Relaxed surfaces of Rb3ScTeO6 (R-3c)

Miller indices refer to the conventional cell with roughly a = 11.0 Å, c = 11.0 Å. A slab's termination, or an adsorbate's site, needn't be the most stable one. Unless it was free, the lattice is the bulk crystal's, which may come from another functional.

A (11-20) slab (24 O, 12 Rb, 4 Sc and 4 Te atoms), relaxed in r2SCAN:
44
Lattice="7.3365 0 0 -1.749 9.579 0 0 0 25.2947" pbc="T T F"
Rb 0.707 0.685 8.109
Rb 2.087 4.105 8.109
O -0.353 5.929 8.404
O 1.397 8.439 8.404
Rb 4.191 7.184 8.477
O 3.194 1.7 9.05
O -0.4 3.089 9.05
O 5.493 0.366 9.234
O 4.637 4.424 9.234
Sc 5.065 2.395 9.834
Te 6.446 4.795 9.871
Sc 0.522 7.184 9.882
Te 1.935 9.574 9.871
O 0.918 5.164 10.549
O 0.127 9.204 10.549
O 5.987 6.488 10.745
O 2.394 7.88 10.745
O 4.212 1.123 11.373
O 5.919 3.667 11.373
Rb 1.397 2.395 11.546
Rb 3.443 5.472 11.901
Rb 4.938 8.897 11.901
Rb -0.225 5.472 13.394
Rb 1.27 8.897 13.394
Rb 5.065 2.395 13.749
O 0.543 1.123 13.922
O 2.25 3.667 13.922
O 2.319 6.488 14.55
O -1.274 7.88 14.55
O 4.586 5.164 14.745
O 3.795 9.204 14.745
Te 2.778 4.795 15.424
Sc 4.191 7.184 15.413
Te -1.733 9.574 15.424
Sc 1.397 2.395 15.461
O 1.824 0.366 16.061
O 0.969 4.424 16.061
O 6.862 1.7 16.245
O 3.268 3.089 16.245
Rb 0.522 7.184 16.818
O 3.316 5.929 16.89
O 5.066 8.439 16.89
Rb 4.375 0.685 17.186
Rb 5.755 4.105 17.186

A (10-11) slab (24 O, 12 Rb, 4 Sc and 4 Te atoms), relaxed in r2SCAN with the first 16 atoms held:
44
Lattice="7.3365 0 0 -0.8745 7.2842 0 0 0 29.3262" pbc="T T F"
O 3.716 2.908 12.18
Te 1.919 2.163 12.323
O 0.122 1.419 12.466
O 1.464 3.919 13.041
Rb 4.936 0.238 13.087
Sc 3.316 3.738 14.127
O 5.168 4.839 14.095
Rb 0.394 6.331 14.127
O 2.444 1.768 14.159
Rb 6.984 2.546 15.167
O 2.916 5.555 15.214
O 5.238 7.185 15.788
Te 4.713 5.313 15.932
O 4.188 3.44 16.075
O 6.51 5.07 16.65
Rb 3.316 0.795 16.696
Rb 0.3 3.408 7.992
O 3.791 6.631 8.116
O 6.852 0.874 8.736
O 5.224 4.413 8.832
Te 5.399 6.273 8.923
Rb 4.098 1.831 9.316
O -0.038 6.063 9.353
Rb 2.453 5.28 10.444
Sc 0.531 0.577 10.528
O 1.388 2.555 10.474
O 5.124 6.665 10.756
O 2.381 0.41 11.594
Rb 6.222 4.027 11.608
Rb 1.7 4.297 17.729
Sc 6.103 6.886 17.742
O 0.474 1.571 17.75
O 4.259 5.791 17.771
Rb 5.393 3.114 18.802
O 0.59 6.684 18.833
O 2.855 1.884 19.27
Te 1.026 1.154 19.58
O 6.582 0.422 19.743
O 0.681 2.995 20.252
Rb 3.191 6.606 20.288
Sc 2.594 2.773 21.085
O 1.696 0.753 21.343
O 3.857 4.084 21.285
Rb 6.585 5.377 21.359

A (12-32) slab (48 O, 24 Rb, 8 Sc and 8 Te atoms), relaxed in r2SCAN:
88
Lattice="9.7374 0 0 -1.3177 13.1364 0 0 0 27.9607" pbc="T T F"
Rb 8.758 7.188 8.084
O 4.699 2.002 8.247
Sc 6.259 2.954 8.231
O 7.245 4.889 8.177
O 8.285 2.416 8.392
Rb 1.314 1.673 8.578
O 0.36 4.692 8.867
Rb 3.533 12.52 8.967
O 6.041 11.32 9.228
O -1.062 12.128 9.3
Te 8.401 4.016 9.492
O 6.959 8.77 9.531
Te 7.65 10.5 9.631
O -0.254 9.739 9.68
Rb 2.22 8.427 10.009
Rb 5.636 6.276 10.14
O 6.678 3.371 10.222
O 2.857 5.571 10.595
Rb 7.895 0.634 10.711
O 8.471 5.561 10.697
O 2.571 0.197 10.933
O -0.255 3.146 10.877
Sc 0.805 4.993 10.931
Sc 0.174 11.492 10.879
Rb 4.038 2.744 11.061
O 2.209 10.918 11.221
O 7.859 10.845 11.482
O 4.008 13.107 11.81
Rb 4.98 10.189 11.875
O 1.147 6.784 12.142
Rb 8.311 7.943 12.12
O 3.9 7.645 12.287
Te 2.257 12.504 12.392
Te 2.891 5.977 12.492
O 1.889 4.328 12.693
O 4.647 5.203 12.844
Rb 7.195 3.913 12.956
O 0.513 11.876 12.976
Rb 0.79 1.708 13.072
O 3.623 0.931 13.547
O 7.721 0.879 13.569
Rb 1.63 9.158 13.77
O 3.252 11.644 13.836
Sc 5.676 0.358 13.92
Sc 4.976 6.952 14.041
O 6.084 8.802 14.125
Rb 7.705 11.288 14.19
O 2.931 6.43 14.391
O 7.03 6.378 14.414
Rb 0.125 5.602 14.889
Rb 3.458 3.397 15.004
O 8.822 8.57 14.985
O 6.006 2.107 15.116
O 8.764 2.982 15.268
Te 7.762 1.333 15.468
Te 7.079 7.942 15.568
O 5.435 12.801 15.673
O 9.506 0.526 15.819
Rb 1.024 12.503 15.841
Rb 4.355 10.257 16.085
O 5.328 7.339 16.151
O 1.477 9.601 16.479
O 7.126 9.528 16.739
Rb 6.615 4.566 16.9
Sc 0.11 2.317 17.03
O 8.082 7.113 17.027
O 1.171 4.164 17.084
Sc -0.576 8.954 17.082
Rb 2.758 6.676 17.249
O 2.181 1.748 17.264
O 7.796 1.738 17.365
O 3.975 3.938 17.739
Rb 5.017 1.034 17.821
Rb 7.115 12.019 17.952
Te 1.686 9.946 18.33
O -0.148 10.707 18.28
O 2.376 11.676 18.43
Te 2.252 3.293 18.469
O 0.659 8.318 18.661
O 3.294 9.126 18.733
Rb 5.802 7.926 18.994
O 0.556 2.618 19.094
Rb -0.399 5.637 19.383
O 2.368 4.894 19.569
Sc 4.394 4.355 19.73
O 5.954 5.307 19.713
O 3.407 2.421 19.783
Rb 1.894 0.121 19.877

A (23-52) slab (72 O, 36 Rb, 12 Sc and 12 Te atoms), relaxed in r2SCAN:
132
Lattice="13.2024 0 0 6.0206 14.3947 0 0 0 28.9714" pbc="T T F"
Rb 8.199 8.729 7.988
Rb 15.557 7.235 8.19
O 6.064 10.47 8.409
O 5.517 7.582 8.467
O 16.686 9.724 8.479
Sc 17.474 11.641 8.754
Rb 9.126 5.034 9.116
O 13.12 8.103 9.058
O 16.7 13.267 9.111
O 10.667 7.456 9.328
Te 5.074 9.162 9.471
O 6.12 4.708 9.593
O 12.583 10.746 9.59
Te 11.608 9.17 9.654
O 9.958 10.038 9.724
Rb 14.042 13.125 9.828
Rb 3.285 3.739 10.026
Rb 10.813 1.655 10.135
O 14.148 5.414 10.184
O 11.626 4.59 10.278
Sc 12.369 6.578 10.344
O 13.712 2.534 10.445
Sc 5.807 6.652 10.389
O 4.082 7.916 10.615
O 6.606 8.657 10.576
O 4.64 10.745 10.58
Rb 7.645 11.45 10.622
O 8.143 3.096 10.946
Rb 14.957 9.71 10.89
Rb 4.131 0.149 11.154
O 5.603 2.482 11.412
Te 6.574 4.178 11.395
Te 13.2 4.155 11.358
O 7.554 5.873 11.43
O 11.943 8.534 11.402
O 7.196 14.127 11.637
O 5.034 5.279 11.892
Rb 9.006 8.222 11.941
Rb 17.486 13.091 12.049
O 9.113 0.445 12.196
O 12.71 5.776 12.328
O 12.625 14.105 12.316
Sc 0.812 1.717 12.388
Sc 7.39 1.737 12.383
Rb 11.602 11.333 12.397
O 14.755 3.745 12.492
O 14.603 12.012 12.486
O 12.255 2.937 12.569
Rb 15.742 6.529 12.581
Rb 9.903 4.747 12.921
O 9.166 12.562 13.021
Rb 5.108 9.557 13.095
O 7.035 3.682 13.234
Te 14.179 13.667 13.423
O 2.562 0.972 13.463
O 6.66 11.961 13.478
Te 7.613 13.668 13.476
O 15.231 9.213 13.665
O 13.252 0.371 13.918
Rb 4.021 3.401 13.95
Rb 12.386 8.041 14.054
O 10.086 9.912 14.328
O 7.722 0.921 14.359
Rb 6.52 6.392 14.351
O 7.579 9.188 14.449
Sc 8.371 11.202 14.515
Sc 14.929 11.194 14.456
O 15.721 13.209 14.522
Rb 10.759 1.609 14.62
O 9.557 7.081 14.612
O 13.214 12.485 14.643
Rb 10.914 14.355 14.917
Rb 13.259 4.601 15.022
O 4.027 7.631 15.053
O 8.069 13.183 15.306
O 14.718 7.03 15.508
Te 9.121 8.729 15.548
Te 15.687 8.729 15.496
O 16.64 10.435 15.493
O 10.245 4.319 15.738
O 14.134 9.834 15.95
Rb 18.191 12.84 15.876
Rb 7.376 3.255 16.05
Rb 1.537 1.473 16.39
O 5.025 5.065 16.403
O 2.524 4.256 16.48
O 8.697 10.385 16.485
O 4.57 2.225 16.644
Sc 3.265 6.284 16.584
Sc 9.89 6.264 16.589
Rb 11.698 11.064 16.574
O 10.675 8.292 16.655
O 8.167 7.556 16.775
Rb 5.814 9.305 16.922
Rb 14.294 14.174 17.03
O 12.245 2.722 17.079
O 16.104 8.269 17.334
O 9.726 2.129 17.542
Te 4.079 3.846 17.614
Te 10.706 3.824 17.576
O 11.676 5.52 17.56
O 11.357 13.862 17.57
Rb 13.148 7.852 17.817
O 9.136 4.906 18.026
Rb 8.343 12.686 18.081
Rb 15.654 10.947 18.349
O 13.197 0.085 18.356
O 5.457 11.651 18.391
O 16.694 13.739 18.395
O 3.567 5.468 18.526
Sc 11.472 1.349 18.583
Sc 4.911 1.423 18.628
O 5.653 3.411 18.693
O 3.132 2.588 18.787
Rb 6.466 6.347 18.837
Rb 13.994 4.262 18.946
Rb 9.257 9.272 19.143
O 13.342 12.358 19.248
Te 11.692 13.226 19.318
O 11.159 3.294 19.379
O 10.717 11.65 19.381
Te 18.225 13.234 19.5
O 6.613 0.545 19.643
Rb 8.153 2.967 19.856
O 6.6 9.129 19.861
O 10.18 14.294 19.913
Sc 5.825 10.755 20.218
O 11.762 0.42 20.504
O 6.614 12.673 20.493
O 17.236 11.926 20.563
Rb 1.723 0.767 20.781
Rb 15.1 13.667 20.983

A (22-43) slab (60 O, 30 Rb, 10 Sc and 10 Te atoms), relaxed in r2SCAN with the first 44 atoms held:
110
Lattice="9.7374 0 0 3.551 17.9768 0 0 0 27.6278" pbc="T T F"
Te 7.102 15.848 11.806
O 5.353 15.127 12.278
Sc 9.866 10.097 12.357
Rb 6.54 12.303 12.525
O 2.181 9.484 12.59
O 7.813 9.51 12.649
O 1.143 5.182 12.697
O 10.96 11.912 12.747
Rb 0.787 0.044 12.823
Rb 8.323 6.442 12.823
O 1.881 2.679 12.854
Te 2.892 4.346 12.907
Rb 7.199 2.25 12.992
O 3.903 6.013 12.961
Rb 4.997 8.649 12.992
O 4.641 3.51 13.118
O 8.113 14.757 13.068
O 7.154 17.185 13.224
O 11.259 17.159 13.166
Rb 12.533 14.366 13.29
O 3.982 11.543 13.537
Sc 9.207 16.572 13.458
Te 2.233 10.821 14.009
O 10.221 10.1 14.482
Sc 4.997 5.071 14.56
Rb 1.671 7.277 14.728
O 7.049 4.458 14.794
O 6.012 0.156 14.901
O 2.945 4.483 14.852
Rb 3.454 1.416 15.027
O 6.091 6.885 14.951
Rb 9.207 12.994 15.027
O 10.301 15.63 15.057
Te 11.312 17.297 15.111
O 8.772 0.987 15.164
Rb 9.866 3.622 15.195
Rb 5.881 15.201 15.195
O 3.244 9.731 15.271
O 3.324 16.46 15.321
O 6.391 12.133 15.37
O 12.023 12.158 15.428
Rb 7.664 9.339 15.493
O 8.851 6.516 15.74
Sc 4.338 11.546 15.662
O 4.689 1.148 8.08
Sc 6.239 2.107 8.204
Rb 1.288 0.77 8.349
O 8.264 1.555 8.269
O 10.913 15.229 8.376
Rb 8.38 16.442 8.398
O 7.228 4.036 8.469
Rb 10.825 10.103 8.455
O 11.752 12.643 8.512
Rb 7.024 12.333 8.627
O 3.819 15.982 8.621
O 7.667 9.323 8.738
Te 12.498 14.337 8.728
Rb 8.737 6.311 8.814
O 4.578 13.558 8.779
O 10.087 3.705 9.117
O 3.711 8.828 9.06
Sc 5.524 8.859 9.241
Te 8.388 2.951 9.618
Sc 4.998 15.133 10.145
O 6.659 2.197 10.23
Rb 11.423 17.39 10.291
O 7.049 14.485 10.383
O 6.099 16.92 10.515
O 6.649 7.762 10.633
O 6.041 10.333 10.552
O 2.918 14.493 10.615
Rb 5.6 4.961 10.689
Te 7.78 9.392 10.677
O 8.813 11.036 10.743
Rb 3.467 11.472 10.675
O 9.452 1.852 10.847
Rb 2.28 7.192 10.842
Rb 9.821 13.686 10.803
O 9.491 8.507 10.859
Rb 4.031 1.402 11.001
O 2.849 4.236 10.97
O 8.46 4.281 11.057
Sc 0.8 3.641 11.216
O 8.847 16.546 11.32
Te 7.082 5.778 16.237
O 5.329 5.082 16.687
O 5.874 17.395 16.732
Sc 0.104 0.046 16.803
Rb 12.04 14.443 17.095
O 11.362 17.396 17.052
Rb 6.61 2.284 17.208
O 4.699 13.05 17.154
O 1.227 1.793 17.286
O 5.436 10.618 17.286
Te 6.518 12.228 17.254
O 8.16 4.68 17.431
Rb 4.506 7.993 17.449
Rb 10.695 10.04 17.401
O 8.124 11.334 17.505
O 7.179 7.174 17.594
Rb 8.699 16.558 17.556
Rb 2.851 4.292 17.695
Sc 9.202 6.515 17.737
O 7.205 13.904 17.689
O 10.919 7.2 17.844
O 3.856 1.673 17.916
Te 2.408 0.546 18.253
O 4.235 17.756 18.772
Rb 5.397 15.233 19.401
O 6.853 17.494 19.499

A (01-12) slab (36 O, 18 Rb, 6 Sc and 6 Te atoms), relaxed in r2SCAN with the first 26 atoms held:
66
Lattice="7.3365 0 0 0 10.9763 0 0 0 29.8353" pbc="T T F"
O 0.52 1.505 12.306
O 4.188 3.983 12.306
Rb 0.394 7.441 12.74
Rb 4.062 9.023 12.74
O 2.916 6.143 13.048
O 6.584 10.321 13.048
Te 1.045 0 13.43
Te 4.713 5.488 13.43
O 2.842 0.655 13.811
O 6.51 4.833 13.811
Rb 5.364 1.953 14.12
Rb 1.696 3.535 14.12
O 5.238 6.993 14.553
O 1.57 9.471 14.553
O 0.59 0.85 15.125
O 4.258 4.638 15.125
Sc 2.442 0 15.824
Sc 6.11 5.488 15.824
Rb 2.442 7.07 15.824
Rb 6.11 9.395 15.824
O 4.294 0.85 16.524
O 0.626 4.638 16.524
O 6.982 6.993 17.096
O 3.314 9.471 17.096
Rb 6.856 1.953 17.529
Rb 3.188 3.535 17.529
Rb 1.25 1.804 8.072
Rb 4.918 3.685 8.072
O 3.731 0.809 8.374
O 0.063 4.679 8.374
Te 5.462 0.071 8.62
Te 1.794 5.417 8.62
O 3.82 6.158 9.181
O 0.152 10.306 9.181
Rb 6.177 7.416 9.363
Rb 2.509 9.048 9.363
O 6.124 1.555 9.649
O 2.456 3.933 9.649
O 1.395 6.344 10.253
O 5.063 10.12 10.253
Sc 3.357 5.521 10.981
Sc 7.025 10.943 10.981
Rb 3.31 1.598 11.12
Rb 6.978 3.89 11.12
O 5.194 6.345 11.757
O 1.526 10.119 11.757
O 2.04 0.643 17.857
O 5.708 4.845 17.857
Te 3.833 -0.001 18.207
Te 0.165 5.489 18.207
O 2.012 6.147 18.544
O 5.68 10.317 18.544
Rb 4.573 7.405 19.085
Rb 0.904 9.06 19.085
O 4.397 1.517 19.29
O 0.729 3.971 19.29
O 7.124 6.34 19.925
O 3.456 10.125 19.925
Sc 5.347 0.014 20.453
Sc 1.679 5.475 20.453
Rb 1.827 1.671 20.812
Rb 5.495 3.818 20.812
O 6.522 1.277 21.416
O 2.854 4.211 21.416
O 3.376 5.615 21.444
O 7.044 10.85 21.444

A (10-14) slab (48 O, 24 Rb, 8 Sc and 8 Te atoms), relaxed in r2SCAN:
88
Lattice="10.9763 0 0 0 13.2024 0 0 0 26.1921" pbc="T T F"
Rb 7.531 5.395 7.933
Rb 3.445 11.996 7.933
O 6.723 2.88 7.974
O 4.253 9.481 7.974
O 1.611 5.678 8.246
O 9.365 12.279 8.246
O 9.989 6.514 8.359
O 0.987 13.115 8.359
Rb 9.461 1.925 8.617
Rb 1.515 8.526 8.617
Sc 5.865 1.876 9.2
Sc 5.111 8.477 9.2
Te 0.127 5.364 9.285
Te 10.849 11.965 9.285
Rb 3.616 4.973 9.965
Rb 7.36 11.574 9.965
O 4.907 0.044 10.058
O 0.944 3.748 10.067
O 6.069 6.645 10.058
O 10.032 10.349 10.067
O 9.53 4.545 10.181
O 1.446 11.146 10.181
Rb 2.007 1.249 10.703
O 7.142 1.342 10.678
O 3.834 7.943 10.678
Rb 8.969 7.85 10.703
O 4.802 2.569 10.87
O 0.479 6.238 10.923
O 6.174 9.17 10.87
O 10.498 12.839 10.923
Te 5.509 0.923 11.709
Rb 7.128 4.269 11.729
Te 5.467 7.524 11.709
Rb 3.849 10.87 11.729
Sc 10.91 4.315 11.828
Sc 0.066 10.916 11.828
O 4.711 5.952 12.53
O 6.265 12.553 12.53
O 3.944 0.531 12.792
Rb 9.027 0.953 12.795
O 7.032 7.132 12.792
Rb 1.949 7.555 12.795
O 0.652 2.62 12.893
O 10.324 9.221 12.893
O 6.14 1.848 13.299
O 4.836 8.449 13.299
Rb 3.539 3.515 13.397
O 9.432 3.937 13.401
Rb 7.437 10.116 13.397
O 1.544 10.538 13.401
O 0.777 5.118 13.663
O 10.199 11.719 13.663
Sc 5.422 0.153 14.364
Sc 5.554 6.755 14.364
Rb 1.64 0.199 14.463
Te 0.021 3.546 14.483
Rb 9.337 6.8 14.463
Te 10.955 10.147 14.483
O 10.29 1.899 15.322
O 5.01 4.831 15.269
O 0.686 8.5 15.322
O 5.967 11.432 15.269
O 1.654 3.126 15.515
Rb 7.496 3.219 15.489
O 9.322 9.728 15.515
Rb 3.481 9.82 15.489
O 6.935 6.525 16.011
O 4.042 13.126 16.011
O 6.432 0.72 16.125
O 10.396 4.424 16.134
O 4.544 7.321 16.125
O 0.581 11.025 16.134
Rb 1.872 6.096 16.227
Rb 9.104 12.698 16.227
Te 5.361 5.705 16.908
Te 5.615 12.307 16.908
Sc 0.377 2.592 16.992
Sc 10.6 9.193 16.992
Rb 3.973 2.543 17.575
Rb 7.004 9.144 17.575
O 6.476 4.556 17.834
O 4.501 11.157 17.834
O 3.877 5.391 17.946
O 7.099 11.992 17.946
O 1.235 1.588 18.218
O 9.741 8.19 18.218
Rb 8.933 5.675 18.259
Rb 2.043 12.276 18.259

A (31-42) slab (60 O, 30 Rb, 10 Sc and 10 Te atoms), relaxed in r2SCAN:
110
Lattice="7.3365 0 0 -3.4979 22.0796 0 0 0 29.1529" pbc="T T F"
O -1.533 20.522 8.045
Rb 6.973 0.088 8.482
Sc -2.347 18.749 8.971
O 3.695 17.453 9.154
O 2.799 9.685 9.352
O 4.812 11.533 9.352
Rb 2.068 12.327 9.359
O 1.001 21.402 9.405
Rb 1.05 16.402 9.463
O -0.427 18.829 9.81
Te -0.786 20.797 9.796
O 2.254 0.607 9.945
Rb -0.436 7.004 10.057
Te 4.459 9.777 10.149
Rb 1.253 3.074 10.225
O -0.38 13.725 10.286
O -0.939 9.846 10.434
O -2.609 20.195 10.387
O 6.061 1.777 10.564
O 4.459 7.974 10.654
Sc 4.148 0.797 10.924
Rb 4.502 15.409 10.867
Sc -1.306 11.916 10.953
Rb 2.204 19.245 11.2
O 3.793 2.912 11.345
O 6.217 4.588 11.365
O 1.977 14.575 11.724
O -0.204 21.038 11.659
O 4.238 10.688 11.788
Rb 1.508 9.42 11.913
Rb 3.415 5.774 11.992
O 0.615 12.033 12.017
Te 5.587 2.88 12.089
Te 0.186 13.926 12.134
O -0.252 15.827 12.255
Rb -2.998 22.067 12.439
O -1.616 13.296 12.561
Rb -1.381 18.445 12.577
O 0.533 6.797 12.694
O 5.015 1.187 12.877
O 0.046 2.853 12.907
O 3.424 17.019 12.983
Sc -0.324 4.914 13.339
Sc 1.585 15.991 13.345
Rb 5.351 8.579 13.371
Rb 3.164 12.386 13.622
O 5.133 3.962 13.654
O 1.169 18.05 13.815
O 3.476 19.784 13.855
O 0.731 14.135 13.997
O 2.827 7.684 14.213
Rb 2.615 2.452 14.252
O 1.524 5.123 14.437
Rb 0.661 20.923 14.368
Te 1.045 7.011 14.576
Te 2.964 18.051 14.576
O 0.565 8.898 14.716
Rb -2.069 15.178 14.785
O -0.738 6.337 14.94
Rb -0.525 11.57 14.901
O -2.14 21.966 15.156
O 2.452 16.317 15.297
O -2.578 18.051 15.338
Rb 6.262 1.636 15.53
O 4.293 10.059 15.499
Rb 4.075 5.442 15.781
Sc 2.414 9.107 15.814
Sc -2.993 20.11 15.808
O 2.043 11.168 16.246
O 2.504 19.082 16.17
O 4.411 12.835 16.276
O 1.556 7.224 16.459
O 3.705 0.725 16.592
Rb -0.027 17.656 16.576
Rb 1.59 14.034 16.714
O -1.156 20.274 16.898
Te 1.903 0.095 17.019
O 1.475 1.989 17.136
Te 3.839 11.142 17.064
Rb 0.581 4.601 17.24
Rb 6.011 8.247 17.161
O 5.188 3.333 17.365
O -3.385 21.526 17.429
O -1.205 15.063 17.494
O 3.209 9.433 17.788
O -1.703 11.109 17.807
Rb 3.724 16.856 17.953
Sc 3.396 2.106 18.2
Sc -2.059 13.224 18.229
Rb 1.426 20.692 18.286
O 4.967 6.048 18.499
O 3.366 12.245 18.589
O 3.029 4.176 18.719
O 1.201 15.906 18.766
O 2.47 0.297 18.867
Rb 0.836 10.948 18.928
Te 4.968 4.245 19.004
Rb 2.525 7.018 19.096
O -0.164 13.415 19.208
O -0.981 17.272 19.343
Te -0.622 15.304 19.357
O 4.927 14.699 19.748
Rb -2.459 19.699 19.69
Rb 0.022 1.695 19.794
O 4.614 2.488 19.801
O 6.627 4.336 19.801
O 2.234 18.648 19.999
Sc 0.939 17.352 20.182
Rb 2.454 13.934 20.671
O 0.125 15.579 21.108
